Relaxed structures from a DFT study of Ga on P's site at the perfect screw dislocation in InP (F-43m)

They can include metastable forms and reference structures, such as a clean host or a free molecule. Learned potentials proposed many of the starting structures, and made any amorphous part.

The defect in the dipole's cell (GaIn288P287), relaxed in r2SCAN:
576
Lattice="22.1075 -20.4519 2.0873 21.4886 20.4519 -2.0897 0 0 16.707" pbc="T T T"
In 31.32 10.656 -1.007
P 14.402 9.703 -0.809
P 28.9 9.846 -0.79
In 14.392 7.15 -0.715
P 19.257 6.366 -0.554
P 26.503 6.428 -0.611
P 21.65 9.802 -0.574
In 16.813 10.561 -0.637
In 24.058 10.676 -0.613
P 16.812 13.112 -0.593
In 26.455 14.11 -0.631
In 21.662 7.245 -0.532
P 24.046 13.235 -0.536
In 19.199 14.027 -0.513
P 19.169 16.588 -0.35
In 21.567 17.468 -0.318
In 42.246 0.409 0.011
P 21.428 20.017 -0.041
In 5.995 0.497 0.113
In 31.577 0.504 0.117
In 35.602 0.675 0.339
In 14.699 -3.07 0.409
P 5.904 3.036 0.417
In 29.204 -2.902 0.472
In 37.45 3.882 0.527
P 12.345 -4.036 0.743
In 8.316 3.845 0.676
P 31.641 -7.208 0.826
In 12.282 -6.552 0.827
P 35.013 3.069 0.787
P 8.325 6.413 0.774
In 32.559 7.247 0.943
P 10.75 9.775 0.997
P 32.552 9.808 1.046
In 10.744 7.209 1.117
P 9.835 -7.237 1.196
In 34.035 -6.339 1.189
P 30.131 6.479 1.245
In 13.172 10.591 1.225
P 33.996 -3.726 1.255
In 30.155 3.94 1.284
In 27.693 10.704 1.328
P 13.23 2.885 1.371
P 15.621 6.325 1.407
P 27.691 13.268 1.422
P 11.143 -0.608 1.523
In 18.032 7.185 1.522
In 25.288 7.281 1.48
P 18.028 9.74 1.465
P 25.28 9.84 1.464
In 20.428 10.631 1.516
In 15.586 13.986 1.468
In 36.443 -3.05 1.623
In 7.33 -2.874 1.571
P 27.769 3.018 1.602
In 15.63 3.769 1.571
P 22.881 6.406 1.562
P 20.414 13.19 1.573
In 22.818 14.066 1.571
P 4.932 -3.782 1.652
P 20.505 2.963 1.72
In 22.905 3.849 1.708
P 22.779 16.621 1.751
In 27.808 0.453 1.904
P 25.415 -0.405 2.021
In 13.457 0.38 2
In 20.607 0.42 2.039
P 18.212 -0.465 2.097
In 2.334 0.453 2.079
P 7.219 -0.354 2.175
In 38.785 0.394 2.2
P 36.399 -0.539 2.35
P 20.771 -17.492 2.422
In 23.18 -16.607 2.421
P 23.126 -3.824 2.371
In 18.291 -3.012 2.374
In 25.531 -2.942 2.417
P 15.889 -3.884 2.523
In 4.702 3.874 2.522
P 23.172 -14.049 2.569
In 18.357 -13.214 2.624
In 25.582 -13.178 2.642
In 20.752 -9.803 2.614
P 20.743 -7.248 2.552
In 23.152 -6.377 2.554
P 38.66 2.946 2.551
P 15.934 -14.034 2.749
P 18.341 -10.662 2.676
P 25.591 -10.616 2.664
P 28.015 -7.178 2.702
In 15.897 -6.436 2.667
P 30.486 -3.756 2.673
In 11.03 -3.011 2.702
In 28 -9.738 2.8
P 9.545 3.121 2.835
In 13.485 -9.835 2.901
P 13.49 -7.283 2.931
In 30.439 -6.331 2.879
In 33.773 3.87 2.968
P 33.777 6.42 3.012
In 9.468 0.587 3.091
In 31.358 0.589 3.141
In 31.327 10.684 3.17
P 35.285 -7.301 3.261
In 8.62 -6.321 3.328
P 11.982 6.34 3.256
P 31.353 3.124 3.374
In 11.984 3.77 3.381
In 28.913 7.29 3.373
P 14.383 9.751 3.359
P 28.91 9.851 3.392
P 8.654 -3.747 3.526
In 32.863 -3.011 3.475
In 14.394 7.188 3.458
In 16.8 10.588 3.532
In 26.45 14.101 3.541
P 19.251 6.346 3.626
P 26.505 6.434 3.56
In 21.655 7.235 3.644
P 21.646 9.794 3.603
In 24.054 10.669 3.565
P 16.795 13.145 3.568
P 24.041 13.228 3.641
P 37.683 -3.911 3.701
P 16.858 2.912 3.706
In 26.533 3.876 3.674
In 19.199 14.023 3.673
In 3.691 -2.947 3.787
P 24.131 3.004 3.806
In 19.269 3.791 3.783
P 19.168 16.578 3.849
In 40.078 -3.029 3.852
In 21.565 17.467 3.874
P 29.086 -0.359 4.009
P 21.836 -0.439 4.132
In 16.902 0.378 4.124
In 24.22 0.457 4.093
P 14.46 -0.485 4.244
P 40.052 -0.48 4.202
P 3.505 -0.412 4.16
In 42.423 0.425 4.206
In 5.883 0.455 4.246
P 21.482 20.013 4.201
In 21.911 -2.983 4.439
In 35.284 0.431 4.431
P 24.406 -17.453 4.488
In 19.577 -16.63 4.546
P 19.51 -3.864 4.47
In 19.53 -6.416 4.638
P 26.76 -3.78 4.556
In 14.634 -3.028 4.585
In 29.164 -2.884 4.626
P 5.93 3.017 4.594
P 19.56 -14.073 4.696
P 26.795 -14.023 4.735
In 21.968 -13.202 4.667
P 21.963 -10.643 4.705
In 24.374 -9.773 4.739
P 17.123 -7.282 4.74
P 24.371 -7.214 4.662
P 32.984 -0.62 4.727
In 37.443 3.807 4.695
In 17.128 -9.834 4.781
In 26.782 -6.34 4.756
In 14.713 -13.232 4.883
In 29.205 -13.174 4.916
P 29.209 -10.619 4.905
P 12.19 -3.765 4.892
P 35.038 2.942 4.94
In 8.316 3.959 4.896
P 14.717 -10.685 4.95
P 31.641 -7.257 5.011
In 12.226 -6.356 4.997
P 8.31 6.49 4.965
In 31.631 -9.816 5.134
In 32.533 7.261 5.138
P 10.751 9.776 5.179
P 32.541 9.818 5.226
In 10.751 7.216 5.293
P 9.828 -7.201 5.376
In 34.089 -6.571 5.372
P 34.153 -4.05 5.44
P 30.126 6.427 5.438
In 13.175 10.573 5.443
In 30.118 3.86 5.528
In 27.681 10.702 5.5
P 13.21 2.822 5.58
P 15.611 6.302 5.572
P 18.02 9.74 5.628
P 25.275 9.828 5.639
P 27.672 13.258 5.601
In 7.348 -2.917 5.726
P 22.877 6.401 5.737
In 18.021 7.18 5.693
In 25.284 7.268 5.657
In 20.426 10.624 5.694
In 15.587 13.968 5.66
P 4.934 -3.796 5.827
In 36.501 -3.087 5.816
P 27.717 3.034 5.785
In 15.615 3.738 5.755
P 20.414 13.184 5.756
In 22.82 14.065 5.751
P 20.507 2.96 5.893
In 22.908 3.846 5.879
P 22.783 16.622 5.938
In 9.436 0.546 6.045
In 27.83 0.492 6.063
P 18.208 -0.478 6.193
P 25.428 -0.398 6.203
In 20.596 0.413 6.173
P 36.582 -0.565 6.323
P 7.09 -0.412 6.308
In 38.899 0.405 6.329
In 2.378 0.454 6.316
In 13.352 0.344 6.431
In 18.275 -3.021 6.532
P 20.807 -17.482 6.6
In 23.204 -16.6 6.597
P 23.124 -3.825 6.557
In 25.526 -2.936 6.602
P 23.184 -14.045 6.746
P 20.739 -7.252 6.736
In 23.148 -6.38 6.734
P 15.876 -3.899 6.654
P 38.688 2.934 6.721
In 4.708 3.874 6.677
In 18.344 -13.23 6.803
In 25.591 -13.176 6.821
P 25.584 -10.62 6.84
In 20.747 -9.808 6.795
In 15.892 -6.45 6.827
P 30.413 -3.812 6.812
P 15.934 -14.089 6.934
P 18.336 -10.674 6.861
P 27.991 -7.211 6.872
In 13.477 -9.837 7.043
In 27.998 -9.769 6.973
P 13.476 -7.283 7.028
In 30.408 -6.371 7.042
P 32.933 -0.625 6.98
P 9.53 2.981 6.965
In 11.035 -3.12 7.135
In 33.73 3.809 7.1
P 33.763 6.374 7.171
In 32.839 -3.152 7.405
P 11.965 6.325 7.43
In 31.311 10.669 7.354
P 35.285 -7.326 7.521
In 8.598 -6.341 7.519
In 11.932 3.762 7.534
In 28.893 7.3 7.532
P 14.401 9.692 7.533
P 11.141 -0.605 7.612
P 31.329 3.003 7.59
In 14.392 7.141 7.633
P 28.893 9.852 7.563
P 8.604 -3.784 7.738
P 26.495 6.425 7.742
In 16.804 10.568 7.709
In 24.06 10.67 7.742
P 16.798 13.122 7.75
In 26.456 14.105 7.724
P 19.258 6.363 7.8
In 21.665 7.238 7.824
P 21.651 9.796 7.782
P 24.047 13.229 7.821
P 37.678 -3.933 7.918
P 16.89 2.928 7.887
In 26.515 3.867 7.888
In 19.192 14.017 7.854
In 40.065 -3.034 8.048
In 3.698 -2.94 7.965
P 24.113 2.999 7.989
In 19.291 3.812 7.958
P 19.151 16.573 8.043
In 21.548 17.459 8.056
P 28.895 -0.433 8.226
In 35.116 0.343 8.216
P 21.781 -0.439 8.305
In 17.11 0.401 8.296
In 24.176 0.45 8.253
P 14.772 -0.53 8.395
P 40.018 -0.488 8.406
P 3.589 -0.404 8.38
In 42.387 0.418 8.409
P 21.423 20.002 8.405
In 5.993 0.491 8.479
In 31.219 0.561 8.485
P 19.483 -3.863 8.643
In 21.886 -2.984 8.613
P 24.413 -17.448 8.673
In 19.595 -16.629 8.721
P 26.745 -3.81 8.734
In 21.968 -13.206 8.841
P 24.358 -7.229 8.84
In 19.512 -6.417 8.815
In 14.7 -3.068 8.763
In 29.156 -2.939 8.819
P 5.901 3.03 8.777
In 37.402 3.754 8.841
P 19.562 -14.077 8.87
P 26.801 -14.022 8.915
P 21.959 -10.651 8.882
In 24.367 -9.785 8.918
P 17.101 -7.281 8.919
In 26.767 -6.364 8.93
In 14.693 -13.241 9.045
In 17.106 -9.839 8.958
P 34.999 2.834 9.041
In 8.313 3.835 9.032
In 29.204 -13.156 9.129
P 14.688 -10.678 9.122
P 29.21 -10.603 9.095
P 12.345 -4.032 9.096
P 8.319 6.4 9.132
P 31.631 -7.242 9.183
In 12.281 -6.547 9.183
In 31.639 -9.807 9.317
In 32.546 7.255 9.302
P 10.741 9.75 9.356
P 32.547 9.815 9.401
In 10.739 7.189 9.473
P 9.832 -7.227 9.551
In 34.036 -6.417 9.552
P 34.017 -3.832 9.61
P 30.113 6.502 9.607
In 13.171 10.542 9.58
P 13.228 2.885 9.724
In 30.124 3.968 9.668
In 27.692 10.7 9.686
P 15.617 6.324 9.761
In 25.29 7.275 9.84
P 18.022 9.742 9.812
P 25.281 9.834 9.819
P 27.693 13.264 9.777
In 15.562 13.967 9.82
In 7.329 -2.877 9.928
P 11.142 -0.606 9.876
In 15.629 3.768 9.924
P 22.882 6.399 9.919
In 18.029 7.186 9.872
In 20.426 10.624 9.871
P 20.411 13.181 9.934
In 22.816 14.056 9.928
P 4.932 -3.788 10.011
In 36.44 -3.062 9.991
P 27.746 3.012 9.964
P 20.507 2.96 10.078
In 22.908 3.842 10.072
P 22.774 16.61 10.113
P 36.299 -0.51 10.322
In 27.702 0.445 10.29
P 25.332 -0.424 10.39
In 13.457 0.38 10.353
In 20.612 0.416 10.402
P 18.215 -0.466 10.454
P 7.217 -0.358 10.541
In 2.325 0.442 10.48
In 38.705 0.382 10.454
P 23.103 -3.841 10.727
In 18.291 -3.014 10.73
P 20.803 -17.485 10.784
In 23.202 -16.6 10.779
In 25.505 -2.959 10.774
P 23.176 -14.046 10.925
P 20.728 -7.266 10.907
In 23.136 -6.393 10.909
P 15.888 -3.885 10.877
P 38.636 2.926 10.894
In 4.696 3.862 10.883
In 18.324 -13.254 10.973
In 25.583 -13.182 10.997
P 18.325 -10.694 11.029
P 25.581 -10.624 11.018
In 20.735 -9.823 10.969
In 15.896 -6.439 11.021
P 30.44 -3.795 11.003
P 15.913 -14.129 11.088
P 27.989 -7.199 11.052
In 11.031 -3.009 11.056
In 27.989 -9.756 11.153
In 30.41 -6.363 11.222
P 9.543 3.118 11.193
In 33.77 3.793 11.213
In 13.482 -9.836 11.252
P 13.488 -7.284 11.283
P 33.777 6.364 11.33
In 9.469 0.584 11.449
In 31.263 0.568 11.379
In 31.328 10.682 11.528
P 35.277 -7.363 11.621
P 11.98 6.334 11.615
In 8.62 -6.321 11.685
P 31.349 3.099 11.716
In 11.982 3.765 11.738
In 28.912 7.293 11.745
P 14.38 9.741 11.725
In 32.833 -3.1 11.76
In 14.393 7.181 11.818
P 28.909 9.853 11.754
P 8.657 -3.748 11.88
P 26.506 6.431 11.923
In 16.797 10.583 11.884
In 24.054 10.663 11.919
P 16.786 13.139 11.918
In 26.453 14.095 11.895
In 26.539 3.873 12.047
P 19.248 6.346 11.978
In 21.654 7.231 11.999
P 21.646 9.789 11.958
P 24.045 13.221 11.994
In 19.185 14.027 12.024
P 37.626 -3.939 12.078
In 3.686 -2.956 12.145
P 16.857 2.913 12.061
In 19.269 3.79 12.138
In 40.004 -3.03 12.223
P 24.136 3.001 12.173
P 19.141 16.585 12.197
In 21.541 17.462 12.222
P 29.042 -0.366 12.359
P 3.506 -0.424 12.543
P 21.835 -0.441 12.504
In 16.904 0.378 12.479
In 35.374 0.431 12.535
In 24.219 0.455 12.488
P 21.406 20.008 12.546
P 14.461 -0.485 12.598
P 39.815 -0.48 12.586
In 42.25 0.399 12.594
In 5.881 0.45 12.615
P 33.027 -0.665 12.721
P 19.508 -3.869 12.827
In 21.909 -2.987 12.8
P 24.4 -17.461 12.854
In 19.553 -16.644 12.887
P 26.748 -3.789 12.906
In 14.635 -3.028 12.939
P 19.547 -14.086 13.045
In 21.956 -13.211 13.018
P 24.362 -7.221 13.017
In 19.526 -6.421 12.994
In 29.149 -2.886 12.963
P 5.927 3.012 12.955
In 37.401 3.836 13.017
P 26.783 -14.037 13.093
P 21.954 -10.652 13.059
In 17.12 -9.846 13.13
In 24.365 -9.78 13.094
P 17.12 -7.291 13.093
In 26.772 -6.346 13.109
In 14.701 -13.256 13.201
P 12.191 -3.765 13.245
P 35.02 2.925 13.225
In 29.192 -13.196 13.273
P 14.712 -10.705 13.293
P 29.183 -10.645 13.26
In 12.227 -6.357 13.35
In 8.313 3.955 13.255
P 8.307 6.486 13.322
P 31.589 -7.312 13.357
In 31.603 -9.858 13.489
In 32.552 7.229 13.47
P 10.746 9.773 13.536
P 32.548 9.794 13.571
P 9.83 -7.203 13.732
In 34.037 -6.676 13.716
P 34.067 -4.188 13.731
In 10.748 7.213 13.651
P 30.142 6.409 13.796
In 13.169 10.574 13.809
P 13.209 2.822 13.936
In 30.157 3.836 13.88
P 15.61 6.303 13.933
In 27.681 10.703 13.859
In 18.021 7.18 14.046
In 25.284 7.27 14.015
P 18.02 9.74 13.981
P 25.275 9.829 13.996
In 20.424 10.626 14.043
P 27.674 13.258 13.958
In 15.587 13.939 14.026
In 7.353 -2.921 14.078
P 27.749 3.029 14.15
In 15.614 3.739 14.111
P 22.877 6.402 14.094
P 20.415 13.187 14.099
In 22.822 14.066 14.098
P 4.942 -3.803 14.178
In 36.376 -3.175 14.185
P 20.508 2.961 14.249
In 22.909 3.848 14.239
P 22.789 16.623 14.273
In 9.445 0.546 14.4
In 20.594 0.415 14.539
In 27.899 0.488 14.467
P 18.207 -0.478 14.55
P 25.479 -0.39 14.585
P 7.103 -0.417 14.664
In 2.321 0.45 14.667
In 38.469 0.462 14.651
In 13.353 0.343 14.785
P 23.136 -3.821 14.916
In 18.276 -3.021 14.888
Ga 35.823 -0.742 14.898
P 20.763 -17.497 14.955
In 23.172 -16.618 14.951
P 15.876 -3.9 15.008
In 25.541 -2.931 14.963
P 33.303 -0.618 14.958
In 4.695 3.873 15.029
P 23.169 -14.058 15.099
In 20.747 -9.807 15.149
P 20.743 -7.25 15.092
In 23.153 -6.377 15.092
P 38.614 2.993 15.082
In 18.339 -13.228 15.151
In 25.578 -13.181 15.175
P 18.336 -10.672 15.213
P 25.581 -10.622 15.194
P 27.999 -7.199 15.224
In 15.892 -6.453 15.179
P 30.426 -3.775 15.151
P 15.924 -14.068 15.27
In 27.995 -9.761 15.326
P 9.534 2.981 15.321
In 13.478 -9.844 15.386
P 13.476 -7.289 15.378
In 30.418 -6.343 15.386
In 33.769 3.793 15.404
In 11.037 -3.122 15.488
P 33.78 6.366 15.517
In 32.875 -3.091 15.661
P 11.967 6.329 15.786
P 35.27 -7.326 15.884
In 8.601 -6.345 15.874
P 31.397 2.959 15.935
In 11.935 3.766 15.891
In 28.906 7.293 15.883
P 11.145 -0.608 15.967
P 8.607 -3.787 16.092
P 16.889 2.928 16.241
In 26.529 3.871 16.236
P 37.665 -3.972 16.272
In 3.703 -2.94 16.307
P 24.124 3.002 16.343
In 19.288 3.815 16.31
In 40.023 -3.021 16.389
P 29.136 -0.384 16.585
In 17.105 0.402 16.65
In 24.201 0.453 16.618
P 14.77 -0.531 16.749
P 39.811 -0.461 16.675
P 3.591 -0.401 16.701
P 21.8 -0.431 16.663
P 24.394 -17.452 17.024
P 19.49 -3.856 16.998
In 21.895 -2.977 16.968
In 19.557 -16.636 17.069
P 26.788 -3.786 17.09
P 19.551 -14.077 17.222
In 21.961 -13.208 17.193
P 21.964 -10.649 17.235
P 24.377 -7.217 17.195
In 19.517 -6.41 17.168
P 26.797 -14.02 17.267
In 17.112 -9.83 17.309
In 24.373 -9.776 17.272
P 17.106 -7.273 17.272
In 26.789 -6.344 17.285
In 14.696 -13.222 17.388
P 29.215 -10.59 17.447
In 29.202 -13.147 17.481
P 14.691 -10.662 17.473
In 31.644 -9.78 17.666
